Relaxed structures from a DFT study of an adlayer of OH on Ni/Si-terminated NiSi(111)

They can include metastable forms and reference structures, such as a clean host or a free molecule. Learned potentials proposed many of the starting structures, and made any amorphous part.

A slab (HNi42OSi48), relaxed in rev-vdW-DF2 with the first 51 atoms held:
92
Lattice="12.2077 0 0 -3.6401 9.4845 0 0 0 25" pbc="T T F"
Si 10.925 0.632 6
Si 5.643 3.794 6
Si 0.36 6.955 6
Ni 10.224 2.833 6.214
Ni 4.942 5.995 6.214
Ni -0.341 9.156 6.214
Si 5.426 0.475 6.349
Si 0.144 3.637 6.349
Si 7.069 6.798 6.349
Si 1.746 1.488 6.425
Si 8.671 4.65 6.425
Si 3.389 7.811 6.425
Ni 3.874 2.291 6.56
Ni -1.409 5.453 6.56
Ni 5.516 8.614 6.56
Si 8.455 1.331 6.774
Si 3.172 4.492 6.774
Si -2.11 7.654 6.774
Ni 6.365 2.25 7.511
Ni 1.083 5.412 7.511
Ni 8.008 8.573 7.511
Ni -0.119 1.743 7.78
Ni 6.806 4.905 7.78
Ni 1.523 8.066 7.78
Si 9.998 2.662 8.517
Si 4.716 5.824 8.517
Si -0.567 8.985 8.517
Ni 2.372 1.702 8.731
Ni 9.297 4.863 8.731
Ni 4.015 8.025 8.731
Si 6.102 0.357 8.942
Si 4.499 2.505 8.866
Si 0.82 3.518 8.942
Si -0.783 5.667 8.866
Si 7.745 6.68 8.942
Si 6.142 8.828 8.866
Ni 8.229 1.16 9.077
Ni 2.947 4.321 9.077
Ni -2.336 7.483 9.077
Si 0.603 0.2 9.291
Si 7.528 3.361 9.291
Si 2.246 6.522 9.291
Ni 10.721 1.119 10.028
Ni 5.438 4.28 10.028
Ni 0.156 7.441 10.028
Ni 4.236 0.612 10.296
Ni -1.046 3.773 10.296
Ni 5.879 6.934 10.296
Si 2.147 1.531 11.033
Si 9.072 4.692 11.033
Si 3.789 7.854 11.033
Ni 6.724 0.557 11.228
Ni 8.365 6.877 11.231
Ni 1.422 3.727 11.264
Si 8.865 1.348 11.426
Si 3.574 4.498 11.418
Si -1.707 7.672 11.411
Si 5.169 2.366 11.498
Si -0.115 5.543 11.458
Si 6.812 8.689 11.485
Ni 0.38 0.004 11.573
Ni 7.31 3.163 11.573
Ni 2.025 6.328 11.572
Si -0.318 2.217 11.767
Si 6.605 5.382 11.795
Si 1.327 8.549 11.793
Ni 4.481 6.296 12.541
Ni -0.796 9.461 12.542
Ni 9.764 3.14 12.596
Ni -1.994 5.779 12.832
Ni 3.273 2.614 12.865
Ni 4.928 8.933 12.859
Si 6.556 0.294 13.633
Si 8.202 6.581 13.638
Ni 5.718 2.526 13.723
Si 1.233 3.436 13.664
Ni 0.438 5.675 13.675
Ni 7.377 8.827 13.708
Si 0.941 0.028 13.929
Ni -0.501 1.842 13.936
Si 7.846 3.228 13.936
Si 2.568 6.355 13.931
Si 9.502 1.223 14.02
Si 4.205 4.398 14.032
Ni 6.407 5.027 13.989
Si -1.057 7.545 14.017
Ni 1.147 8.184 13.983
Si 4.198 0.905 14.239
Si 5.846 7.229 14.227
Si -1.143 4.119 14.279
O -1.585 4.258 15.878
H 10.634 3.445 16.409

A slab (HNi42OSi48), relaxed in rev-vdW-DF2 with the first 51 atoms held:
92
Lattice="12.2077 0 0 -3.6401 9.4845 0 0 0 25" pbc="T T F"
Si 10.925 0.632 6
Si 5.643 3.794 6
Si 0.36 6.955 6
Ni 10.224 2.833 6.214
Ni 4.942 5.995 6.214
Ni -0.341 9.156 6.214
Si 5.426 0.475 6.349
Si 0.144 3.637 6.349
Si 7.069 6.798 6.349
Si 1.746 1.488 6.425
Si 8.671 4.65 6.425
Si 3.389 7.811 6.425
Ni 3.874 2.291 6.56
Ni -1.409 5.453 6.56
Ni 5.516 8.614 6.56
Si 8.455 1.331 6.774
Si 3.172 4.492 6.774
Si -2.11 7.654 6.774
Ni 6.365 2.25 7.511
Ni 1.083 5.412 7.511
Ni 8.008 8.573 7.511
Ni -0.119 1.743 7.78
Ni 6.806 4.905 7.78
Ni 1.523 8.066 7.78
Si 9.998 2.662 8.517
Si 4.716 5.824 8.517
Si -0.567 8.985 8.517
Ni 2.372 1.702 8.731
Ni 9.297 4.863 8.731
Ni 4.015 8.025 8.731
Si 6.102 0.357 8.942
Si 4.499 2.505 8.866
Si 0.82 3.518 8.942
Si -0.783 5.667 8.866
Si 7.745 6.68 8.942
Si 6.142 8.828 8.866
Ni 8.229 1.16 9.077
Ni 2.947 4.321 9.077
Ni -2.336 7.483 9.077
Si 0.603 0.2 9.291
Si 7.528 3.361 9.291
Si 2.246 6.522 9.291
Ni 10.721 1.119 10.028
Ni 5.438 4.28 10.028
Ni 0.156 7.441 10.028
Ni 4.236 0.612 10.296
Ni -1.046 3.773 10.296
Ni 5.879 6.934 10.296
Si 2.147 1.531 11.033
Si 9.072 4.692 11.033
Si 3.789 7.854 11.033
Ni 1.44 3.716 11.226
Ni 8.368 6.881 11.228
Ni 6.704 0.565 11.264
Si 8.856 1.337 11.417
Si 3.575 4.514 11.406
Si -1.698 7.676 11.427
Si 5.168 2.382 11.458
Si -0.113 5.528 11.486
Si 6.813 8.69 11.499
Ni 0.388 0.004 11.576
Ni 7.307 3.168 11.576
Ni 2.023 6.325 11.569
Si -0.32 2.222 11.795
Si 6.61 5.389 11.793
Si 1.322 8.539 11.767
Ni 9.764 3.134 12.54
Ni 4.486 6.301 12.543
Ni -0.806 9.467 12.622
Ni 3.285 2.627 12.821
Ni -2 5.767 12.853
Ni 4.916 8.938 12.865
Si 1.273 3.429 13.631
Si 8.2 6.622 13.633
Si 6.516 0.274 13.66
Ni 5.721 2.518 13.68
Ni 0.447 5.669 13.711
Ni 7.358 8.852 13.726
Si 0.915 0.072 13.947
Si 7.854 3.195 13.933
Si 2.579 6.354 13.928
Ni 1.141 8.167 13.934
Si 9.486 1.239 14.032
Ni -0.52 1.871 13.989
Si 4.226 4.39 14.01
Ni 6.433 5.024 13.984
Si -1.069 7.538 14.01
Si -1.084 4.07 14.232
Si 5.84 7.229 14.242
Si 4.142 0.974 14.269
O 3.673 0.95 15.867
H 4.149 1.546 16.469

A slab (H4Ni42O4Si48), relaxed in rev-vdW-DF2 with the first 51 atoms held:
98
Lattice="12.2077 0 0 -3.6401 9.4845 0 0 0 25" pbc="T T F"
Si 10.925 0.632 6
Si 5.643 3.794 6
Si 0.36 6.955 6
Ni 10.224 2.833 6.214
Ni 4.942 5.995 6.214
Ni -0.341 9.156 6.214
Si 5.426 0.475 6.349
Si 0.144 3.637 6.349
Si 7.069 6.798 6.349
Si 1.746 1.488 6.425
Si 8.671 4.65 6.425
Si 3.389 7.811 6.425
Ni 3.874 2.291 6.56
Ni -1.409 5.453 6.56
Ni 5.516 8.614 6.56
Si 8.455 1.331 6.774
Si 3.172 4.492 6.774
Si -2.11 7.654 6.774
Ni 6.365 2.25 7.511
Ni 1.083 5.412 7.511
Ni 8.008 8.573 7.511
Ni -0.119 1.743 7.78
Ni 6.806 4.905 7.78
Ni 1.523 8.066 7.78
Si 9.998 2.662 8.517
Si 4.716 5.824 8.517
Si -0.567 8.985 8.517
Ni 2.372 1.702 8.731
Ni 9.297 4.863 8.731
Ni 4.015 8.025 8.731
Si 6.102 0.357 8.942
Si 4.499 2.505 8.866
Si 0.82 3.518 8.942
Si -0.783 5.667 8.866
Si 7.745 6.68 8.942
Si 6.142 8.828 8.866
Ni 8.229 1.16 9.077
Ni 2.947 4.321 9.077
Ni -2.336 7.483 9.077
Si 0.603 0.2 9.291
Si 7.528 3.361 9.291
Si 2.246 6.522 9.291
Ni 10.721 1.119 10.028
Ni 5.438 4.28 10.028
Ni 0.156 7.441 10.028
Ni 4.236 0.612 10.296
Ni -1.046 3.773 10.296
Ni 5.879 6.934 10.296
Si 2.147 1.531 11.033
Si 9.072 4.692 11.033
Si 3.789 7.854 11.033
Ni 6.717 0.573 11.246
Ni 1.407 3.732 11.297
Ni 8.354 6.893 11.252
Si 8.869 1.36 11.427
Si 3.574 4.497 11.432
Si -0.127 5.553 11.414
Si -1.71 7.678 11.421
Si 5.167 2.384 11.477
Si 6.818 8.708 11.467
Ni -3.242 9.472 11.54
Ni 7.307 3.17 11.581
Ni 2.043 6.325 11.566
Si 1.343 8.545 11.736
Si -0.341 2.203 11.786
Si 6.619 5.383 11.762
Ni 9.741 3.154 12.62
Ni 4.508 6.293 12.576
Ni -0.821 9.394 12.727
Ni 3.27 2.587 12.849
Ni -1.985 5.797 12.829
Ni 4.938 8.929 12.833
Si 6.562 0.29 13.65
Ni 0.504 5.607 13.586
Ni 5.716 2.494 13.704
Si 1.224 3.365 13.677
Si 8.187 6.57 13.654
Ni 7.412 8.844 13.677
Si 0.887 0.335 13.826
Si 7.831 3.23 13.947
Ni 6.413 5.012 13.925
Si 2.606 6.278 13.949
Ni 1.254 8.118 13.877
Si 9.454 1.196 14.018
Ni -0.625 1.949 13.983
Si 4.23 4.355 14.005
Si -0.927 7.408 14.063
Si 4.171 0.924 14.301
Si -1.161 4.202 14.295
Si 5.817 7.281 14.272
O -1.31 7.653 15.686
O 3.793 0.842 15.912
O -1.58 4.514 15.893
O 5.379 7.412 15.874
H 3.294 0.041 16.177
H -1.479 6.818 16.17
H 5.335 6.583 16.38
H 10.64 3.756 16.502

A slab (H4Ni42O4Si48), relaxed in rev-vdW-DF2 with the first 51 atoms held:
98
Lattice="12.2077 0 0 -3.6401 9.4845 0 0 0 25" pbc="T T F"
Si 10.925 0.632 6
Si 5.643 3.794 6
Si 0.36 6.955 6
Ni 10.224 2.833 6.214
Ni 4.942 5.995 6.214
Ni -0.341 9.156 6.214
Si 5.426 0.475 6.349
Si 0.144 3.637 6.349
Si 7.069 6.798 6.349
Si 1.746 1.488 6.425
Si 8.671 4.65 6.425
Si 3.389 7.811 6.425
Ni 3.874 2.291 6.56
Ni -1.409 5.453 6.56
Ni 5.516 8.614 6.56
Si 8.455 1.331 6.774
Si 3.172 4.492 6.774
Si -2.11 7.654 6.774
Ni 6.365 2.25 7.511
Ni 1.083 5.412 7.511
Ni 8.008 8.573 7.511
Ni -0.119 1.743 7.78
Ni 6.806 4.905 7.78
Ni 1.523 8.066 7.78
Si 9.998 2.662 8.517
Si 4.716 5.824 8.517
Si -0.567 8.985 8.517
Ni 2.372 1.702 8.731
Ni 9.297 4.863 8.731
Ni 4.015 8.025 8.731
Si 6.102 0.357 8.942
Si 4.499 2.505 8.866
Si 0.82 3.518 8.942
Si -0.783 5.667 8.866
Si 7.745 6.68 8.942
Si 6.142 8.828 8.866
Ni 8.229 1.16 9.077
Ni 2.947 4.321 9.077
Ni -2.336 7.483 9.077
Si 0.603 0.2 9.291
Si 7.528 3.361 9.291
Si 2.246 6.522 9.291
Ni 10.721 1.119 10.028
Ni 5.438 4.28 10.028
Ni 0.156 7.441 10.028
Ni 4.236 0.612 10.296
Ni -1.046 3.773 10.296
Ni 5.879 6.934 10.296
Si 2.147 1.531 11.033
Si 9.072 4.692 11.033
Si 3.789 7.854 11.033
Ni 6.716 0.575 11.245
Ni 1.409 3.732 11.293
Ni 8.352 6.893 11.251
Si 8.871 1.365 11.424
Si 3.576 4.504 11.43
Si -0.126 5.553 11.419
Si -1.708 7.678 11.422
Si 5.168 2.386 11.477
Si 6.819 8.708 11.468
Ni -3.241 9.472 11.543
Ni 7.31 3.167 11.579
Ni 2.044 6.328 11.569
Si 1.343 8.545 11.735
Si -0.34 2.203 11.784
Si 6.616 5.38 11.763
Ni 9.744 3.159 12.628
Ni 4.503 6.299 12.604
Ni -0.829 9.397 12.725
Ni 3.268 2.588 12.841
Ni -1.988 5.802 12.826
Ni 4.932 8.937 12.823
Si 6.551 0.274 13.645
Ni 0.501 5.607 13.591
Ni 5.716 2.493 13.709
Si 1.223 3.372 13.673
Si 8.188 6.575 13.651
Ni 7.411 8.851 13.684
Si 0.887 0.343 13.828
Si 7.831 3.233 13.95
Ni 6.416 5.015 13.925
Ni 1.224 8.121 13.876
Si 9.453 1.204 14.009
Ni -0.624 1.954 13.979
Si 4.226 4.352 13.993
Si 2.596 6.297 13.957
Si -0.944 7.388 14.087
Si 4.168 0.919 14.272
Si -1.171 4.209 14.313
Si 5.819 7.298 14.26
O -1.42 7.483 15.701
O 3.699 0.762 15.882
O -1.595 4.374 15.909
O 5.349 7.279 15.861
H -1.586 5.3 16.227
H -1.031 8.251 16.169
H 4.169 1.326 16.519
H 5.904 7.793 16.471

A slab (H4Ni42O4Si48), relaxed in rev-vdW-DF2 with the first 51 atoms held:
98
Lattice="12.2077 0 0 -3.6401 9.4845 0 0 0 25" pbc="T T F"
Si 10.925 0.632 6
Si 5.643 3.794 6
Si 0.36 6.955 6
Ni 10.224 2.833 6.214
Ni 4.942 5.995 6.214
Ni -0.341 9.156 6.214
Si 5.426 0.475 6.349
Si 0.144 3.637 6.349
Si 7.069 6.798 6.349
Si 1.746 1.488 6.425
Si 8.671 4.65 6.425
Si 3.389 7.811 6.425
Ni 3.874 2.291 6.56
Ni -1.409 5.453 6.56
Ni 5.516 8.614 6.56
Si 8.455 1.331 6.774
Si 3.172 4.492 6.774
Si -2.11 7.654 6.774
Ni 6.365 2.25 7.511
Ni 1.083 5.412 7.511
Ni 8.008 8.573 7.511
Ni -0.119 1.743 7.78
Ni 6.806 4.905 7.78
Ni 1.523 8.066 7.78
Si 9.998 2.662 8.517
Si 4.716 5.824 8.517
Si -0.567 8.985 8.517
Ni 2.372 1.702 8.731
Ni 9.297 4.863 8.731
Ni 4.015 8.025 8.731
Si 6.102 0.357 8.942
Si 4.499 2.505 8.866
Si 0.82 3.518 8.942
Si -0.783 5.667 8.866
Si 7.745 6.68 8.942
Si 6.142 8.828 8.866
Ni 8.229 1.16 9.077
Ni 2.947 4.321 9.077
Ni -2.336 7.483 9.077
Si 0.603 0.2 9.291
Si 7.528 3.361 9.291
Si 2.246 6.522 9.291
Ni 10.721 1.119 10.028
Ni 5.438 4.28 10.028
Ni 0.156 7.441 10.028
Ni 4.236 0.612 10.296
Ni -1.046 3.773 10.296
Ni 5.879 6.934 10.296
Si 2.147 1.531 11.033
Si 9.072 4.692 11.033
Si 3.789 7.854 11.033
Ni 8.36 6.897 11.249
Ni 6.69 0.569 11.294
Ni 1.428 3.732 11.251
Si 8.856 1.337 11.429
Si 5.154 2.39 11.418
Si 3.574 4.516 11.423
Si -1.695 7.685 11.428
Si -0.106 5.547 11.469
Ni 2.043 6.309 11.541
Si 6.81 8.708 11.478
Ni 0.383 0.009 11.585
Ni 7.323 3.164 11.565
Si 6.625 5.382 11.735
Si -0.306 2.221 11.762
Si 1.302 8.524 11.785
Ni 9.789 3.131 12.577
Ni -0.822 9.48 12.628
Ni 4.453 6.234 12.726
Ni 3.292 2.64 12.826
Ni -1.989 5.766 12.835
Ni 4.911 8.915 12.844
Ni 5.784 2.443 13.588
Si 8.196 6.591 13.649
Si 6.503 0.208 13.674
Si 1.26 3.415 13.655
Ni 0.483 5.686 13.679
Ni 7.361 8.813 13.709
Si 2.526 6.66 13.829
Ni -0.509 1.85 13.926
Si 7.883 3.129 13.946
Ni 6.51 4.955 13.876
Si 0.91 0.068 13.953
Si 9.512 1.198 14.003
Si -1.112 7.522 14.014
Ni 1.017 8.276 13.977
Si 4.339 4.225 14.086
Si 4.111 1.047 14.314
Si -1.113 4.119 14.27
Si 5.813 7.241 14.27
O 3.87 4.314 15.701
O 3.686 1.216 15.908
O -1.576 4.249 15.867
O 5.346 7.076 15.88
H 3.696 2.142 16.225
H 4.245 5.089 16.168
H 10.821 3.481 16.432
H 5.855 7.595 16.526

A slab (H4Ni42O4Si48), relaxed in rev-vdW-DF2 with the first 51 atoms held:
98
Lattice="12.2077 0 0 -3.6401 9.4845 0 0 0 25" pbc="T T F"
Si 10.925 0.632 6
Si 5.643 3.794 6
Si 0.36 6.955 6
Ni 10.224 2.833 6.214
Ni 4.942 5.995 6.214
Ni -0.341 9.156 6.214
Si 5.426 0.475 6.349
Si 0.144 3.637 6.349
Si 7.069 6.798 6.349
Si 1.746 1.488 6.425
Si 8.671 4.65 6.425
Si 3.389 7.811 6.425
Ni 3.874 2.291 6.56
Ni -1.409 5.453 6.56
Ni 5.516 8.614 6.56
Si 8.455 1.331 6.774
Si 3.172 4.492 6.774
Si -2.11 7.654 6.774
Ni 6.365 2.25 7.511
Ni 1.083 5.412 7.511
Ni 8.008 8.573 7.511
Ni -0.119 1.743 7.78
Ni 6.806 4.905 7.78
Ni 1.523 8.066 7.78
Si 9.998 2.662 8.517
Si 4.716 5.824 8.517
Si -0.567 8.985 8.517
Ni 2.372 1.702 8.731
Ni 9.297 4.863 8.731
Ni 4.015 8.025 8.731
Si 6.102 0.357 8.942
Si 4.499 2.505 8.866
Si 0.82 3.518 8.942
Si -0.783 5.667 8.866
Si 7.745 6.68 8.942
Si 6.142 8.828 8.866
Ni 8.229 1.16 9.077
Ni 2.947 4.321 9.077
Ni -2.336 7.483 9.077
Si 0.603 0.2 9.291
Si 7.528 3.361 9.291
Si 2.246 6.522 9.291
Ni 10.721 1.119 10.028
Ni 5.438 4.28 10.028
Ni 0.156 7.441 10.028
Ni 4.236 0.612 10.296
Ni -1.046 3.773 10.296
Ni 5.879 6.934 10.296
Si 2.147 1.531 11.033
Si 9.072 4.692 11.033
Si 3.789 7.854 11.033
Ni 6.715 0.573 11.245
Ni 1.413 3.731 11.284
Ni 8.354 6.89 11.259
Si 8.868 1.357 11.421
Si 3.577 4.508 11.428
Si -0.128 5.55 11.434
Si -1.705 7.668 11.432
Si 5.168 2.387 11.473
Si 6.819 8.707 11.466
Ni -3.239 9.468 11.541
Ni 7.31 3.163 11.576
Ni 2.039 6.326 11.574
Si 1.344 8.544 11.734
Si -0.335 2.204 11.774
Si 6.616 5.379 11.765
Ni 9.747 3.151 12.609
Ni 4.502 6.3 12.605
Ni -0.819 9.402 12.703
Ni 3.269 2.594 12.836
Ni 4.934 8.935 12.827
Ni -1.989 5.801 12.855
Si 6.551 0.268 13.645
Ni 0.489 5.61 13.622
Ni 5.721 2.489 13.703
Si 1.224 3.374 13.665
Si 8.187 6.563 13.666
Ni 7.424 8.84 13.675
Si 0.901 0.341 13.814
Si 7.837 3.231 13.941
Ni 6.418 5.008 13.927
Ni 1.223 8.12 13.875
Si 9.458 1.2 14.009
Ni -0.617 1.936 13.961
Si 4.227 4.351 13.991
Si 2.592 6.294 13.958
Si -0.947 7.399 14.116
Si 4.169 0.921 14.259
Si -1.174 4.185 14.303
Si 5.823 7.299 14.258
O -1.458 7.674 15.68
O 3.686 0.778 15.868
O -1.589 4.305 15.911
O 5.353 7.293 15.86
H -1.024 8.454 16.086
H 10.563 3.464 16.396
H 4.182 1.313 16.511
H 6.042 7.525 16.504

A slab (H6Ni42O6Si48), relaxed in rev-vdW-DF2 with the first 51 atoms held:
102
Lattice="12.2077 0 0 -3.6401 9.4845 0 0 0 25" pbc="T T F"
Si 10.925 0.632 6
Si 5.643 3.794 6
Si 0.36 6.955 6
Ni 10.224 2.833 6.214
Ni 4.942 5.995 6.214
Ni -0.341 9.156 6.214
Si 5.426 0.475 6.349
Si 0.144 3.637 6.349
Si 7.069 6.798 6.349
Si 1.746 1.488 6.425
Si 8.671 4.65 6.425
Si 3.389 7.811 6.425
Ni 3.874 2.291 6.56
Ni -1.409 5.453 6.56
Ni 5.516 8.614 6.56
Si 8.455 1.331 6.774
Si 3.172 4.492 6.774
Si -2.11 7.654 6.774
Ni 6.365 2.25 7.511
Ni 1.083 5.412 7.511
Ni 8.008 8.573 7.511
Ni -0.119 1.743 7.78
Ni 6.806 4.905 7.78
Ni 1.523 8.066 7.78
Si 9.998 2.662 8.517
Si 4.716 5.824 8.517
Si -0.567 8.985 8.517
Ni 2.372 1.702 8.731
Ni 9.297 4.863 8.731
Ni 4.015 8.025 8.731
Si 6.102 0.357 8.942
Si 4.499 2.505 8.866
Si 0.82 3.518 8.942
Si -0.783 5.667 8.866
Si 7.745 6.68 8.942
Si 6.142 8.828 8.866
Ni 8.229 1.16 9.077
Ni 2.947 4.321 9.077
Ni -2.336 7.483 9.077
Si 0.603 0.2 9.291
Si 7.528 3.361 9.291
Si 2.246 6.522 9.291
Ni 10.721 1.119 10.028
Ni 5.438 4.28 10.028
Ni 0.156 7.441 10.028
Ni 4.236 0.612 10.296
Ni -1.046 3.773 10.296
Ni 5.879 6.934 10.296
Si 2.147 1.531 11.033
Si 9.072 4.692 11.033
Si 3.789 7.854 11.033
Ni 6.709 0.579 11.246
Ni 1.426 3.74 11.246
Ni 8.351 6.901 11.247
Si 8.864 1.353 11.43
Si 5.169 2.394 11.442
Si 3.581 4.514 11.43
Si -0.114 5.555 11.442
Si -1.701 7.676 11.43
Si 6.811 8.717 11.441
Ni 7.332 3.153 11.54
Ni 2.049 6.315 11.54
Ni -3.233 9.476 11.54
Si -0.304 2.215 11.752
Si 6.621 5.376 11.752
Si 1.339 8.538 11.752
Ni 9.72 3.1 12.728
Ni 4.437 6.262 12.728
Ni -0.845 9.424 12.727
Ni 3.3 2.628 12.832
Ni -1.983 5.79 12.832
Ni 4.942 8.951 12.832
Si 6.544 0.257 13.636
Ni 5.799 2.506 13.629
Si 1.261 3.418 13.635
Ni 0.516 5.667 13.629
Si 8.186 6.58 13.636
Ni 7.442 8.828 13.628
Si 0.896 0.318 13.852
Ni -0.552 1.956 13.915
Si 7.821 3.48 13.853
Ni 6.372 5.118 13.915
Si 2.538 6.642 13.853
Ni 1.09 8.28 13.915
Si 9.569 1.083 14.123
Si 4.286 4.245 14.124
Si -0.997 7.408 14.123
Si 4.163 1.038 14.294
Si -1.119 4.199 14.295
Si 5.805 7.361 14.294
O 9.133 1.305 15.732
O 3.85 4.467 15.732
O -1.432 7.631 15.732
O 3.767 1.186 15.913
O -1.513 4.348 15.914
O 5.411 7.512 15.913
H 8.917 0.474 16.202
H 3.633 3.636 16.203
H -1.647 6.801 16.203
H 3.295 0.422 16.298
H 10.222 3.586 16.3
H 4.939 6.749 16.3

A slab (H6Ni42O6Si48), relaxed in rev-vdW-DF2 with the first 51 atoms held:
102
Lattice="12.2077 0 0 -3.6401 9.4845 0 0 0 25" pbc="T T F"
Si 10.925 0.632 6
Si 5.643 3.794 6
Si 0.36 6.955 6
Ni 10.224 2.833 6.214
Ni 4.942 5.995 6.214
Ni -0.341 9.156 6.214
Si 5.426 0.475 6.349
Si 0.144 3.637 6.349
Si 7.069 6.798 6.349
Si 1.746 1.488 6.425
Si 8.671 4.65 6.425
Si 3.389 7.811 6.425
Ni 3.874 2.291 6.56
Ni -1.409 5.453 6.56
Ni 5.516 8.614 6.56
Si 8.455 1.331 6.774
Si 3.172 4.492 6.774
Si -2.11 7.654 6.774
Ni 6.365 2.25 7.511
Ni 1.083 5.412 7.511
Ni 8.008 8.573 7.511
Ni -0.119 1.743 7.78
Ni 6.806 4.905 7.78
Ni 1.523 8.066 7.78
Si 9.998 2.662 8.517
Si 4.716 5.824 8.517
Si -0.567 8.985 8.517
Ni 2.372 1.702 8.731
Ni 9.297 4.863 8.731
Ni 4.015 8.025 8.731
Si 6.102 0.357 8.942
Si 4.499 2.505 8.866
Si 0.82 3.518 8.942
Si -0.783 5.667 8.866
Si 7.745 6.68 8.942
Si 6.142 8.828 8.866
Ni 8.229 1.16 9.077
Ni 2.947 4.321 9.077
Ni -2.336 7.483 9.077
Si 0.603 0.2 9.291
Si 7.528 3.361 9.291
Si 2.246 6.522 9.291
Ni 10.721 1.119 10.028
Ni 5.438 4.28 10.028
Ni 0.156 7.441 10.028
Ni 4.236 0.612 10.296
Ni -1.046 3.773 10.296
Ni 5.879 6.934 10.296
Si 2.147 1.531 11.033
Si 9.072 4.692 11.033
Si 3.789 7.854 11.033
Ni 8.376 6.907 11.229
Ni 6.71 0.592 11.284
Ni 1.408 3.73 11.281
Si 8.869 1.376 11.417
Si 5.173 2.393 11.434
Si 3.566 4.492 11.423
Si -0.109 5.554 11.42
Si -1.689 7.692 11.431
Ni 2.057 6.314 11.532
Si 6.84 8.714 11.455
Ni -3.225 9.479 11.547
Ni 7.338 3.182 11.563
Si 6.653 5.398 11.708
Si -0.354 2.208 11.796
Si 1.337 8.537 11.752
Ni 4.474 6.224 12.68
Ni 3.302 2.61 12.837
Ni 9.676 3.152 12.76
Ni -1.964 5.795 12.812
Ni 4.951 8.858 12.805
Ni -0.839 9.422 12.756
Ni 5.822 2.474 13.628
Ni 0.562 5.662 13.585
Si 8.214 6.558 13.628
Si 6.592 0.28 13.665
Si 1.252 3.382 13.663
Ni 7.423 8.809 13.675
Ni 6.474 4.981 13.82
Si 2.59 6.64 13.823
Si 0.876 0.329 13.856
Si 9.508 1.102 13.907
Ni 1.137 8.281 13.926
Ni -0.607 1.958 13.989
Si 4.349 4.228 14.078
Si -0.963 7.406 14.098
Si 7.867 3.233 14.231
Si 4.181 1.035 14.308
Si -1.084 4.251 14.302
Si 5.857 7.229 14.271
O 3.927 4.517 15.688
O -1.363 7.572 15.719
O 3.793 1.186 15.927
O 8.312 3.287 15.882
O -1.439 4.484 15.913
O 5.463 7.176 15.882
H 4.913 6.41 16.148
H 3.657 3.718 16.182
H 9.914 4.046 16.162
H -1.476 6.7 16.158
H 3.315 0.429 16.316
H 7.586 3.581 16.461

A slab (H6Ni42O6Si48), relaxed in rev-vdW-DF2 with the first 51 atoms held:
102
Lattice="12.2077 0 0 -3.6401 9.4845 0 0 0 25" pbc="T T F"
Si 10.925 0.632 6
Si 5.643 3.794 6
Si 0.36 6.955 6
Ni 10.224 2.833 6.214
Ni 4.942 5.995 6.214
Ni -0.341 9.156 6.214
Si 5.426 0.475 6.349
Si 0.144 3.637 6.349
Si 7.069 6.798 6.349
Si 1.746 1.488 6.425
Si 8.671 4.65 6.425
Si 3.389 7.811 6.425
Ni 3.874 2.291 6.56
Ni -1.409 5.453 6.56
Ni 5.516 8.614 6.56
Si 8.455 1.331 6.774
Si 3.172 4.492 6.774
Si -2.11 7.654 6.774
Ni 6.365 2.25 7.511
Ni 1.083 5.412 7.511
Ni 8.008 8.573 7.511
Ni -0.119 1.743 7.78
Ni 6.806 4.905 7.78
Ni 1.523 8.066 7.78
Si 9.998 2.662 8.517
Si 4.716 5.824 8.517
Si -0.567 8.985 8.517
Ni 2.372 1.702 8.731
Ni 9.297 4.863 8.731
Ni 4.015 8.025 8.731
Si 6.102 0.357 8.942
Si 4.499 2.505 8.866
Si 0.82 3.518 8.942
Si -0.783 5.667 8.866
Si 7.745 6.68 8.942
Si 6.142 8.828 8.866
Ni 8.229 1.16 9.077
Ni 2.947 4.321 9.077
Ni -2.336 7.483 9.077
Si 0.603 0.2 9.291
Si 7.528 3.361 9.291
Si 2.246 6.522 9.291
Ni 10.721 1.119 10.028
Ni 5.438 4.28 10.028
Ni 0.156 7.441 10.028
Ni 4.236 0.612 10.296
Ni -1.046 3.773 10.296
Ni 5.879 6.934 10.296
Si 2.147 1.531 11.033
Si 9.072 4.692 11.033
Si 3.789 7.854 11.033
Ni 6.711 0.577 11.241
Ni 1.426 3.733 11.249
Ni 8.348 6.901 11.249
Si 8.865 1.354 11.433
Si 3.583 4.504 11.441
Si -1.702 7.67 11.433
Si 6.811 8.716 11.447
Si 5.164 2.39 11.46
Ni 7.327 3.15 11.545
Si -0.113 5.552 11.451
Ni 2.047 6.307 11.536
Ni -3.235 9.471 11.532
Si 6.62 5.373 11.749
Si 1.343 8.536 11.746
Si -0.306 2.212 11.754
Ni 9.715 3.106 12.726
Ni 4.447 6.272 12.694
Ni -0.831 9.434 12.692
Ni -1.986 5.787 12.833
Ni 4.943 8.952 12.832
Ni 3.293 2.632 12.862
Si 6.538 0.245 13.628
Si 1.252 3.413 13.648
Ni 0.521 5.668 13.643
Si 8.171 6.553 13.627
Ni 7.465 8.814 13.633
Ni 5.789 2.496 13.659
Si 0.915 0.365 13.813
Si 2.552 6.66 13.826
Ni -0.576 1.955 13.918
Si 7.815 3.489 13.852
Ni 6.349 5.111 13.914
Ni 1.08 8.263 13.903
Si 9.565 1.051 14.14
Si -1.001 7.4 14.131
Si 4.274 4.236 14.161
Si 4.148 1.016 14.312
Si -1.127 4.198 14.298
Si 5.79 7.354 14.293
O 9.027 1.07 15.739
O 3.681 4.465 15.706
O -1.465 7.579 15.754
O 3.77 0.984 15.926
O -1.572 4.198 15.909
O 5.34 7.415 15.899
H -2.424 7.686 15.903
H 3.303 0.179 16.226
H 4.118 5.187 16.199
H 9.393 1.796 16.279
H 5.287 8.323 16.262
H -1.351 5.011 16.4
